Relaxed structures from a DFT study of the etch step (*Si)GeBr3 + HCl(g) → *SiH + GeBr3Cl(g) (HCl breaking the last Ge-Si back bond) on Si(111), with one H on each top Si atom

They can include metastable forms, forms that only their symmetry keeps from distorting, and reference structures, such as a clean host or a free molecule. Many lattices were held, and may come from another functional. Learned potentials proposed many of the starting structures, and made any amorphous part.

A slab (3 Br, 1 Cl, 1 Ge, 18 H and 54 Si atoms), relaxed in r2SCAN+rVV10 with the first 27 atoms held:
77
Lattice="11.531 0 0 -5.7655 9.9861 0 0 0 27.5" pbc="T T F"
H 1.922 1.11 6
H 5.765 1.11 6
H 9.609 1.11 6
H 0 4.438 6
H 3.844 4.438 6
H 7.687 4.438 6
H -1.922 7.767 6
H 1.922 7.767 6
H 5.766 7.767 6
Si 1.922 1.11 7.496
Si 5.765 1.11 7.496
Si 9.609 1.11 7.496
Si 0 4.438 7.496
Si 3.844 4.438 7.496
Si 7.687 4.438 7.496
Si -1.922 7.767 7.496
Si 1.922 7.767 7.496
Si 5.766 7.767 7.496
Si 0 0 8.28
Si 3.844 0 8.28
Si 7.687 0 8.28
Si -1.922 3.329 8.28
Si 1.922 3.329 8.28
Si 5.766 3.329 8.28
Si -3.844 6.657 8.28
Si 0 6.657 8.28
Si 3.844 6.657 8.28
Si 3.843 0.005 10.622
Si 7.693 0.002 10.624
Si 11.529 0.002 10.626
Si -1.92 3.326 10.627
Si 1.921 3.328 10.636
Si 5.767 3.328 10.635
Si 0.007 6.655 10.622
Si 3.846 6.657 10.635
Si 7.685 6.654 10.623
Si 0 2.217 11.425
Si 3.844 2.222 11.429
Si 7.69 2.217 11.419
Si 1.927 5.545 11.43
Si 5.766 5.546 11.433
Si -1.919 5.55 11.389
Si -3.841 8.874 11.389
Si 0.001 8.877 11.381
Si 3.845 8.876 11.42
Si -1.918 5.559 13.725
Si -3.833 8.869 13.723
Si -0.006 8.874 13.712
Si 0.001 2.217 13.78
Si 3.844 2.191 13.795
Si 7.692 2.216 13.77
Si 1.9 5.561 13.796
Si 5.794 5.56 13.801
Si 3.847 8.875 13.773
Si 1.912 1.078 14.528
Si 5.781 1.083 14.523
Si 9.611 1.105 14.536
Si -0.027 4.441 14.53
Si 3.846 4.437 14.494
Si 7.725 4.435 14.524
Si -1.914 7.77 14.501
Si 1.904 7.793 14.522
Si 5.785 7.79 14.531
H 1.913 0.993 16.014
H 5.783 1.003 16.011
H 9.607 1.105 16.031
H -0.095 4.481 16.018
H 7.806 4.453 16.009
H -1.893 7.784 15.992
H 1.827 7.84 16.008
H 5.847 7.839 16.017
Ge 3.827 4.452 16.914
Br 2.03 3.358 17.876
Br 5.7 3.43 17.87
Br 3.821 6.567 17.852
H 6.999 5.661 18.261
Cl -3.66 6.609 18.266

A slab (3 Br, 1 Cl, 1 Ge, 18 H and 54 Si atoms), relaxed in r2SCAN+rVV10 with the first 27 atoms held:
77
Lattice="11.531 0 0 -5.7655 9.9861 0 0 0 27.5" pbc="T T F"
H 1.922 1.11 6
H 5.765 1.11 6
H 9.609 1.11 6
H 0 4.438 6
H 3.844 4.438 6
H 7.687 4.438 6
H -1.922 7.767 6
H 1.922 7.767 6
H 5.766 7.767 6
Si 1.922 1.11 7.496
Si 5.765 1.11 7.496
Si 9.609 1.11 7.496
Si 0 4.438 7.496
Si 3.844 4.438 7.496
Si 7.687 4.438 7.496
Si -1.922 7.767 7.496
Si 1.922 7.767 7.496
Si 5.766 7.767 7.496
Si 0 0 8.28
Si 3.844 0 8.28
Si 7.687 0 8.28
Si -1.922 3.329 8.28
Si 1.922 3.329 8.28
Si 5.766 3.329 8.28
Si -3.844 6.657 8.28
Si 0 6.657 8.28
Si 3.844 6.657 8.28
Si 0 0 10.627
Si 7.687 0 10.628
Si -1.922 3.329 10.628
Si 1.922 3.328 10.628
Si 5.766 3.328 10.628
Si -3.843 6.657 10.627
Si -0.001 6.657 10.629
Si 3.843 6.657 10.628
Si -1.92 9.985 10.627
Si 0 2.219 11.412
Si 3.844 2.217 11.41
Si 7.688 2.219 11.415
Si -1.922 5.547 11.414
Si 1.921 5.547 11.413
Si 5.767 5.548 11.411
Si -3.843 8.876 11.41
Si 0.002 8.876 11.416
Si 3.844 8.876 11.413
Si 0.001 2.218 13.763
Si 3.845 2.216 13.759
Si 7.688 2.218 13.766
Si -1.921 5.547 13.765
Si 1.924 5.546 13.763
Si 5.767 5.546 13.76
Si -3.842 8.875 13.761
Si 0.002 8.876 13.767
Si 3.845 8.875 13.764
Si 1.923 1.108 14.52
Si 5.766 1.109 14.526
Si 9.611 1.108 14.523
Si 0.002 4.437 14.525
Si 3.847 4.435 14.515
Si 7.689 4.438 14.525
Si -1.92 7.766 14.524
Si 1.925 7.764 14.527
Si 5.768 7.765 14.521
H 1.923 1.106 16.016
H 5.763 1.113 16.022
H 9.613 1.109 16.019
H 0 4.436 16.021
H 3.847 4.432 16.006
H 7.688 4.441 16.02
H -1.923 7.765 16.02
H 1.927 7.762 16.023
H 5.77 7.763 16.017
Br 2.131 3.54 18.49
Cl 5.325 5.19 18.54
Ge 3.823 4.337 19.785
Br 4.745 2.639 20.986
Br 3.025 5.945 21.184

A slab (3 Br, 1 Cl, 1 Ge, 18 H and 54 Si atoms), relaxed in r2SCAN+rVV10 with the first 27 atoms held:
77
Lattice="11.531 0 0 -5.7655 9.9861 0 0 0 27.5" pbc="T T F"
H 1.922 1.11 6
H 5.765 1.11 6
H 9.609 1.11 6
H 0 4.438 6
H 3.844 4.438 6
H 7.687 4.438 6
H -1.922 7.767 6
H 1.922 7.767 6
H 5.766 7.767 6
Si 1.922 1.11 7.496
Si 5.765 1.11 7.496
Si 9.609 1.11 7.496
Si 0 4.438 7.496
Si 3.844 4.438 7.496
Si 7.687 4.438 7.496
Si -1.922 7.767 7.496
Si 1.922 7.767 7.496
Si 5.766 7.767 7.496
Si 0 0 8.28
Si 3.844 0 8.28
Si 7.687 0 8.28
Si -1.922 3.329 8.28
Si 1.922 3.329 8.28
Si 5.766 3.329 8.28
Si -3.844 6.657 8.28
Si 0 6.657 8.28
Si 3.844 6.657 8.28
Si 3.844 0.005 10.623
Si 7.69 0 10.627
Si 11.528 0.001 10.626
Si -1.92 3.324 10.623
Si 1.923 3.328 10.635
Si 5.766 3.328 10.636
Si 0.005 6.655 10.622
Si 3.844 6.659 10.635
Si 7.682 6.656 10.622
Si 0 2.218 11.42
Si 3.845 2.221 11.434
Si 7.691 2.219 11.417
Si -1.922 5.548 11.38
Si 1.926 5.545 11.429
Si 5.763 5.546 11.428
Si -3.841 8.876 11.39
Si -0.001 8.874 11.39
Si 3.845 8.877 11.425
Si -1.924 5.557 13.711
Si -3.832 8.874 13.725
Si -0.009 8.871 13.726
Si 0.001 2.219 13.773
Si 3.845 2.191 13.803
Si 7.693 2.218 13.768
Si 1.898 5.562 13.794
Si 5.789 5.562 13.794
Si 3.845 8.877 13.779
Si 1.909 1.083 14.531
Si 5.787 1.083 14.523
Si 9.612 1.11 14.536
Si -0.033 4.443 14.52
Si 3.844 4.44 14.495
Si 7.718 4.44 14.521
Si -1.922 7.761 14.502
Si 1.905 7.79 14.529
Si 5.787 7.791 14.527
H 1.893 1.007 16.017
H 5.818 1.009 16.008
H 9.61 1.115 16.03
H -0.112 4.486 16.006
H 7.787 4.476 16.009
H -1.923 7.731 15.993
H 1.836 7.828 16.016
H 5.859 7.83 16.014
Ge 3.817 4.457 16.915
Br 1.98 3.4 17.846
Br 5.639 3.354 17.883
Br 3.858 6.56 17.875
H 4.365 1.143 18.221
Cl -1.814 9.908 18.191

A slab (3 Br, 1 Cl, 1 Ge, 18 H and 54 Si atoms), relaxed in r2SCAN+rVV10 with the first 27 atoms held:
77
Lattice="11.531 0 0 -5.7655 9.9861 0 0 0 27.5" pbc="T T F"
H 1.922 1.11 6
H 5.765 1.11 6
H 9.609 1.11 6
H 0 4.438 6
H 3.844 4.438 6
H 7.687 4.438 6
H -1.922 7.767 6
H 1.922 7.767 6
H 5.766 7.767 6
Si 1.922 1.11 7.496
Si 5.765 1.11 7.496
Si 9.609 1.11 7.496
Si 0 4.438 7.496
Si 3.844 4.438 7.496
Si 7.687 4.438 7.496
Si -1.922 7.767 7.496
Si 1.922 7.767 7.496
Si 5.766 7.767 7.496
Si 0 0 8.28
Si 3.844 0 8.28
Si 7.687 0 8.28
Si -1.922 3.329 8.28
Si 1.922 3.329 8.28
Si 5.766 3.329 8.28
Si -3.844 6.657 8.28
Si 0 6.657 8.28
Si 3.844 6.657 8.28
Si 3.842 0.004 10.622
Si 7.692 0.001 10.624
Si 11.528 0.002 10.626
Si -1.921 3.326 10.628
Si 1.921 3.328 10.635
Si 5.766 3.328 10.636
Si 0.006 6.654 10.622
Si 3.845 6.657 10.636
Si 7.683 6.653 10.623
Si 0 2.218 11.425
Si 3.844 2.221 11.429
Si 7.689 2.217 11.419
Si 1.927 5.545 11.43
Si 5.764 5.545 11.434
Si -1.92 5.55 11.39
Si -3.842 8.874 11.389
Si 0 8.876 11.38
Si 3.845 8.876 11.421
Si -1.921 5.558 13.726
Si -3.836 8.868 13.724
Si -0.009 8.873 13.712
Si 0 2.218 13.78
Si 3.842 2.191 13.795
Si 7.69 2.215 13.77
Si 1.898 5.561 13.797
Si 5.79 5.559 13.803
Si 3.845 8.875 13.774
Si 1.911 1.078 14.527
Si 5.779 1.082 14.522
Si 9.61 1.106 14.536
Si -0.029 4.441 14.53
Si 3.843 4.435 14.5
Si 7.72 4.433 14.524
Si -1.917 7.77 14.502
Si 1.901 7.793 14.521
Si 5.782 7.79 14.533
H 1.912 0.994 16.014
H 5.781 1.003 16.01
H 9.606 1.106 16.031
H 7.801 4.446 16.009
H -0.096 4.482 16.018
H -1.895 7.784 15.993
H 1.824 7.84 16.008
H 5.842 7.84 16.019
Ge 3.816 4.446 16.922
Br 2.019 3.35 17.88
Br 5.684 3.421 17.887
Br 3.807 6.564 17.855
H 6.984 5.613 18.206
Cl -3.697 6.583 18.203

A free molecule (3 Br, 1 Cl and 1 Ge atoms), relaxed in r2SCAN+rVV10:
5
pbc="F F F"
Ge 0.012 0.008 -0.007
Br 0.208 0.1 2.257
Br -1.873 1.093 -0.672
Br -0.05 -2.158 -0.698
Cl 1.703 0.958 -0.88
